Relaxed structures: I4/mmm Sm2O2Te(101) on Pnma SrZnO2(100)

3 cells of Sm2O2Te(101) on 2 of SrZnO2(100), with [1-1-1] along [010]; the film is strained by −1.3% and −3.9% in the plane and +2.0% along its normal. The learned potential PET-MAD placed the film on the substrate, for up to three pairs of terminations. DFT then relaxed up to 6 Å on each side of the interface, with the rest of the substrate held and the rest of the film rigid, and the same atoms of each slab alone.

The interface (86 O, 30 Sm, 28 Sr, 15 Te and 28 Zn atoms), relaxed in r2SCAN+rVV10:
187
Lattice="-6.6658 0 0 -3.3329 -11.318 0 0 0 51.84" pbc="T T F"
O -5.83 -5.391 6.512
O -2.498 -5.391 6.512
Zn -7.496 -4.35 6.605
Zn -4.163 -4.35 6.605
Sr -7.497 -7.26 7.173
Sr -4.164 -7.26 7.173
O -7.503 -3.026 7.878
O -4.17 -3.026 7.878
O -9.164 -8.534 8.279
O -5.831 -8.534 8.279
Zn -4.165 -1.532 9.069
Zn -0.832 -1.532 9.069
Sr -5.833 -4.172 9.308
Sr -2.5 -4.172 9.308
O -7.499 -6.155 9.447
O -4.166 -6.155 9.447
O -5.832 -0.516 9.499
O -2.499 -0.516 9.499
Sr -7.499 -9.888 9.757
Sr -4.166 -9.888 9.757
Zn -5.832 -7.191 9.779
Zn -2.499 -7.191 9.779
O -7.501 -2.894 10.692
O -4.168 -2.894 10.692
O -5.834 -8.428 11.235
O -2.501 -8.428 11.235
Sr -5.833 -1.483 12.017
Sr -2.5 -1.483 12.017
Zn -7.499 -4.185 12.129
Zn -4.166 -4.185 12.129
O -7.499 -10.861 12.335
O -4.166 -10.861 12.335
O -5.833 -5.202 12.449
O -2.5 -5.202 12.449
Zn -9.165 -9.844 12.655
Zn -5.833 -9.844 12.655
Sr -7.499 -7.147 12.728
Sr -4.166 -7.147 12.728
O -4.166 -2.743 13.55
O -0.833 -2.743 13.55
O -9.165 -8.575 14.129
O -5.833 -8.575 14.129
Sr -5.833 -4.171 14.952
Sr -2.5 -4.171 14.952
Zn -4.166 -1.474 15.024
Zn -0.833 -1.474 15.024
O -7.499 -6.115 15.231
O -4.166 -6.115 15.231
O -5.833 -0.456 15.345
O -2.5 -0.456 15.345
Sr -7.499 -9.83 15.623
Sr -4.166 -9.83 15.623
Zn -5.833 -7.133 15.551
Zn -2.5 -7.133 15.551
O -7.499 -2.916 16.445
O -4.166 -2.916 16.445
O -5.833 -8.402 17.025
O -2.5 -8.402 17.025
Sr -5.833 -1.488 17.847
Sr -2.5 -1.488 17.847
Zn -7.499 -4.185 17.92
Zn -4.166 -4.185 17.92
O -7.499 -10.861 18.126
O -4.166 -10.861 18.126
O -5.833 -5.202 18.24
O -2.5 -5.202 18.24
Zn -9.165 -9.844 18.446
Zn -5.833 -9.844 18.446
Sr -7.499 -7.147 18.519
Sr -4.166 -7.147 18.519
O -4.166 -2.743 19.341
O -0.833 -2.743 19.341
O -9.165 -8.575 19.921
O -5.833 -8.575 19.921
Sr -5.833 -4.171 20.743
Sr -2.5 -4.171 20.743
Zn -4.166 -1.474 20.815
Zn -0.833 -1.474 20.815
O -7.499 -6.115 21.021
O -4.166 -6.115 21.021
O -5.833 -0.456 21.136
O -2.5 -0.456 21.136
Zn -5.851 -7.127 21.349
Zn -2.48 -7.133 21.341
Sr -7.486 -9.84 21.439
Sr -4.157 -9.844 21.421
O -7.484 -2.88 22.185
O -4.178 -2.844 22.233
O -5.849 -8.417 22.867
O -2.476 -8.396 22.883
O -5.85 -5.29 23.598
Zn -7.454 -4.193 23.59
Zn -4.321 -4.126 23.619
Sr -5.867 -1.455 23.631
Sr -2.52 -1.472 23.602
O -2.549 -5.199 23.679
O -7.419 -10.858 23.913
O -4.103 -10.827 23.881
Sr -4.18 -7.059 24.037
Zn -9.092 -9.877 24.318
Zn -5.756 -9.855 24.341
Sr -7.476 -7.165 24.353
O -0.997 -2.764 25.005
O -4.279 -2.8 25.231
Sr -2.622 -4.335 25.87
O -8.727 -8.945 25.988
O -5.583 -8.719 25.956
O -7.168 -5.692 26.331
O -3.742 -6.503 26.499
Sr -6.199 -3.409 26.679
Zn -3.783 -8.591 26.78
Zn -5.576 -6.539 27.1
Sm -7.146 -9.556 27.673
O -5.777 -11.253 28.138
Sm -1.883 -6.119 28.131
Sm -2.999 -1.99 28.066
O -1.556 -3.761 28.173
O -6.751 -7.475 28.359
Te -5.773 -0.949 29.051
Te -4.649 -4.702 29.337
Te -3.498 -8.576 29.398
O -6.87 -9.536 30.132
O -2.439 -1.954 30.175
O -7.944 -5.78 30.259
Sm -5.277 -11.067 30.426
Sm -7.527 -3.568 30.433
Sm -6.332 -7.375 30.593
Sm -8.382 -10.012 31.777
Sm -2.85 -6.212 31.839
Sm -3.981 -2.432 31.814
O -2.355 -4 32.129
O -3.446 -0.248 32.126
O -7.922 -7.819 32.16
Te -4.562 -8.857 33.091
Te -5.673 -5.084 33.091
Te -6.784 -1.312 33.091
O -7.922 -9.874 34.056
O -2.367 -6.101 34.056
O -3.478 -2.329 34.056
Sm -7.499 -7.583 34.408
Sm -1.944 -3.811 34.408
Sm -3.055 -0.038 34.408
Sm -9.394 -10.47 35.666
Sm -3.839 -6.697 35.666
Sm -4.95 -2.925 35.666
O -8.972 -8.181 36.015
O -3.417 -4.408 36.015
O -4.528 -0.635 36.015
Te -5.665 -9.197 36.974
Te -6.776 -5.425 36.974
Te -1.221 -1.652 36.974
O -9.024 -10.214 37.939
O -3.469 -6.442 37.939
O -4.58 -2.669 37.939
Sm -8.602 -7.924 38.291
Sm -3.047 -4.151 38.291
Sm -4.158 -0.378 38.291
Sm -3.83 -10.81 39.549
Sm -4.941 -7.038 39.549
Sm -6.052 -3.265 39.549
O -3.409 -8.521 39.898
O -4.52 -4.748 39.898
O -5.631 -0.976 39.898
Te -6.767 -9.538 40.857
Te -7.878 -5.765 40.857
Te -2.323 -1.992 40.857
O -3.419 -10.603 41.747
O -4.53 -6.83 41.747
O -5.641 -3.058 41.747
Sm -2.942 -8.413 42.025
Sm -4.053 -4.641 42.025
Sm -5.164 -0.868 42.025
Sm -4.912 -11.045 43.386
Sm -6.023 -7.272 43.386
Sm -7.134 -3.5 43.386
O -4.479 -8.867 43.577
O -5.59 -5.094 43.577
O -6.701 -1.322 43.577
Te -7.723 -9.886 44.583
Te -2.168 -6.113 44.583
Te -3.279 -2.34 44.583
O -4.172 -10.825 45.548
O -5.283 -7.053 45.548
O -6.394 -3.28 45.548
Sm -3.824 -8.673 45.556
Sm -4.935 -4.9 45.556
Sm -6.046 -1.127 45.556

The strained slab of I4/mmm Sm2O2Te(101) alone (30 O, 30 Sm and 15 Te atoms), relaxed in r2SCAN+rVV10:
75
Lattice="-6.6658 0 0 -3.3329 -11.318 0 0 0 30.24" pbc="T T F"
O -5.958 -11.315 6.345
Sm -7.486 -9.715 6.312
O -7.068 -7.542 6.344
Sm -1.931 -5.943 6.312
O -1.513 -3.77 6.344
Sm -3.043 -2.171 6.312
Te -3.564 -8.505 7.377
Te -4.675 -4.733 7.378
Te -5.786 -0.96 7.378
O -6.849 -9.525 8.36
O -7.96 -5.752 8.359
O -2.405 -1.979 8.359
Sm -5.236 -11.098 8.581
Sm -6.347 -7.325 8.581
Sm -7.458 -3.552 8.581
Sm -8.408 -9.987 9.974
Sm -2.853 -6.214 9.974
Sm -3.964 -2.442 9.974
O -7.882 -7.782 10.275
O -2.327 -4.009 10.275
O -3.438 -0.236 10.274
Te -4.55 -8.848 11.234
Te -5.661 -5.075 11.234
Te -6.771 -1.302 11.234
O -7.909 -9.865 12.2
O -2.354 -6.092 12.2
O -3.465 -2.319 12.2
Sm -7.487 -7.574 12.551
Sm -1.932 -3.801 12.551
Sm -3.043 -0.028 12.551
Sm -9.381 -10.461 13.81
Sm -3.826 -6.688 13.81
Sm -4.937 -2.915 13.81
O -8.96 -8.171 14.158
O -3.405 -4.399 14.158
O -4.516 -0.626 14.158
Te -5.652 -9.188 15.117
Te -6.763 -5.415 15.117
Te -1.208 -1.643 15.117
O -9.011 -10.205 16.082
O -3.456 -6.432 16.082
O -4.567 -2.66 16.082
Sm -8.589 -7.914 16.434
Sm -3.034 -4.141 16.434
Sm -4.145 -0.369 16.434
Sm -3.818 -10.801 17.693
Sm -4.929 -7.028 17.693
Sm -6.04 -3.256 17.693
O -3.396 -8.512 18.041
O -4.507 -4.739 18.041
O -5.618 -0.966 18.041
Te -6.755 -9.528 19
Te -7.865 -5.756 19
Te -2.311 -1.983 19
O -3.406 -10.594 19.891
O -4.517 -6.821 19.891
O -5.628 -3.049 19.891
Sm -2.93 -8.404 20.169
Sm -4.041 -4.631 20.169
Sm -5.152 -0.858 20.169
Sm -4.899 -11.036 21.529
Sm -6.01 -7.263 21.529
Sm -7.121 -3.49 21.529
O -4.467 -8.858 21.721
O -5.578 -5.085 21.721
O -6.689 -1.312 21.721
Te -7.71 -9.876 22.726
Te -2.155 -6.104 22.726
Te -3.266 -2.331 22.726
O -4.16 -10.816 23.691
Sm -3.811 -8.663 23.699
O -5.271 -7.043 23.691
Sm -4.922 -4.891 23.699
O -6.382 -3.271 23.691
Sm -6.033 -1.118 23.699

The interface (86 O, 30 Sm, 28 Sr, 15 Te and 28 Zn atoms), relaxed in r2SCAN+rVV10:
187
Lattice="-6.6658 0 0 -3.3329 -11.318 0 0 0 51.84" pbc="T T F"
O -7.497 -10.738 6.588
O -4.165 -10.738 6.588
Sr -5.831 -1.295 6.811
Sr -2.498 -1.295 6.811
Zn -9.164 -9.725 6.972
Zn -5.831 -9.725 6.972
O -4.165 -2.712 7.767
O -0.832 -2.712 7.767
O -9.168 -8.655 8.445
O -5.835 -8.655 8.445
Sr -5.835 -4.201 9.191
Sr -2.502 -4.201 9.191
Zn -4.166 -1.519 9.341
Zn -0.833 -1.519 9.341
O -5.833 -0.504 9.417
O -2.5 -0.504 9.417
Zn -5.832 -7.122 9.631
Zn -2.499 -7.122 9.631
O -7.5 -6.012 9.597
O -4.167 -6.012 9.597
Sr -7.5 -9.762 9.849
Sr -4.167 -9.762 9.849
O -7.503 -2.892 10.706
O -4.17 -2.892 10.706
O -5.833 -8.391 11.25
O -2.501 -8.391 11.25
Zn -7.499 -4.185 12.132
Zn -4.166 -4.185 12.132
Sr -5.834 -1.484 12.111
Sr -2.501 -1.484 12.111
O -7.499 -10.861 12.338
O -4.166 -10.861 12.338
O -5.833 -5.202 12.453
O -2.5 -5.202 12.453
Zn -9.165 -9.844 12.659
Zn -5.833 -9.844 12.659
Sr -7.499 -7.147 12.731
Sr -4.166 -7.147 12.731
O -4.166 -2.743 13.553
O -0.833 -2.743 13.553
O -9.165 -8.575 14.133
O -5.833 -8.575 14.133
Sr -5.833 -4.171 14.955
Sr -2.5 -4.171 14.955
Zn -4.166 -1.474 15.028
Zn -0.833 -1.474 15.028
O -7.499 -6.115 15.234
O -4.166 -6.115 15.234
O -5.833 -0.456 15.348
O -2.5 -0.456 15.348
Sr -7.499 -9.83 15.627
Sr -4.166 -9.83 15.627
Zn -5.833 -7.133 15.554
Zn -2.5 -7.133 15.554
O -7.499 -2.916 16.449
O -4.166 -2.916 16.449
O -5.833 -8.402 17.029
O -2.5 -8.402 17.029
Zn -7.499 -4.185 17.923
Zn -4.166 -4.185 17.923
Sr -5.833 -1.488 17.851
Sr -2.5 -1.488 17.851
O -7.499 -10.861 18.13
O -4.166 -10.861 18.13
O -5.833 -5.202 18.244
O -2.5 -5.202 18.244
Zn -9.165 -9.844 18.45
Zn -5.833 -9.844 18.45
Sr -7.499 -7.147 18.522
Sr -4.166 -7.147 18.522
O -4.166 -2.743 19.345
O -0.833 -2.743 19.345
O -9.165 -8.575 19.924
O -5.833 -8.575 19.924
Sr -5.833 -4.171 20.746
Sr -2.5 -4.171 20.746
Zn -4.166 -1.474 20.819
Zn -0.833 -1.474 20.819
O -7.499 -6.115 21.025
O -4.166 -6.115 21.025
O -5.833 -0.456 21.139
O -2.5 -0.456 21.139
Sr -7.496 -9.831 21.323
Sr -4.177 -9.824 21.334
Zn -2.507 -7.084 21.33
Zn -5.824 -7.075 21.373
O -4.155 -2.931 22.202
O -7.508 -2.922 22.44
O -5.809 -8.406 22.764
O -2.534 -8.359 22.766
Sr -5.794 -1.542 23.581
O -7.525 -10.835 23.72
O -5.792 -5.41 23.715
Zn -4.129 -4.316 23.684
Sr -2.542 -1.548 23.681
O -4.173 -10.827 23.804
O -2.475 -5.401 23.91
Zn -7.455 -4.326 23.912
Zn -9.237 -9.782 24.019
Zn -5.814 -9.816 24.075
Sr -7.488 -7.215 24.191
Sr -4.177 -7.161 24.398
O -4.09 -2.929 25.014
O -9.013 -8.755 25.727
O -6.008 -8.689 25.706
O -7.265 -3.765 25.86
Sr -7.675 -10.81 26.088
O -5.954 -1.116 26.11
O -2.375 -0.727 26.131
Zn -5.366 -3.14 26.36
Zn -0.955 -1.925 26.483
Sr -4.235 -10.096 26.713
Sm -7.371 -8.312 27.786
Sm -1.79 -4.651 27.785
O -6.987 -6.227 28.061
O -6.095 -10.188 28.256
O -1.476 -2.483 28.31
Sm -3.219 -1.116 28.263
Te -3.609 -7.296 28.993
Te -4.814 -3.645 28.95
Te -9.181 -11.016 29.389
O -6.953 -8.274 30.076
O -1.403 -4.554 30.067
Sm -6.454 -6.12 30.341
O -2.458 -0.797 30.286
Sm -5.383 -9.87 30.418
Sm -0.854 -2.375 30.507
Sm -8.482 -8.752 31.717
Sm -2.911 -5.037 31.721
Sm -4.057 -1.216 31.819
O -6.877 -10.327 32.093
O -7.959 -6.557 32.062
O -2.455 -2.848 32.084
Te -4.636 -7.64 33.029
Te -5.747 -3.867 33.029
Te -0.192 -0.095 33.029
O -7.995 -8.657 33.995
O -2.44 -4.884 33.995
O -3.551 -1.112 33.995
Sm -6.462 -10.139 34.346
Sm -7.573 -6.366 34.346
Sm -2.018 -2.594 34.346
Sm -2.801 -9.253 35.605
Sm -3.912 -5.48 35.605
Sm -5.023 -1.708 35.605
O -7.935 -10.737 35.953
O -2.38 -6.964 35.953
O -3.491 -3.191 35.953
Te -5.738 -7.981 36.912
Te -6.849 -4.208 36.912
Te -1.294 -0.435 36.912
O -9.097 -8.997 37.878
O -3.543 -5.225 37.878
O -4.654 -1.452 37.878
Sm -7.564 -10.479 38.229
Sm -2.009 -6.707 38.229
Sm -3.12 -2.934 38.229
Sm -3.904 -9.593 39.488
Sm -5.015 -5.821 39.488
Sm -6.126 -2.048 39.488
O -9.037 -11.077 39.836
O -3.482 -7.304 39.836
O -4.593 -3.532 39.836
Te -6.841 -8.321 40.795
Te -7.952 -4.548 40.795
Te -2.397 -0.775 40.795
O -3.493 -9.386 41.686
O -4.604 -5.614 41.686
O -5.715 -1.841 41.686
Sm -8.571 -10.969 41.964
Sm -3.016 -7.196 41.964
Sm -4.127 -3.424 41.964
Sm -4.986 -9.828 43.324
Sm -6.096 -6.055 43.324
Sm -7.208 -2.283 43.324
O -4.553 -7.65 43.516
O -5.664 -3.877 43.516
O -0.109 -0.105 43.516
Te -7.796 -8.669 44.522
Te -2.242 -4.896 44.522
Te -3.353 -1.123 44.522
Sm -9.452 -11.229 45.494
O -4.246 -9.609 45.487
Sm -3.898 -7.456 45.494
O -5.357 -5.836 45.487
Sm -5.008 -3.683 45.494
O -6.468 -2.063 45.487
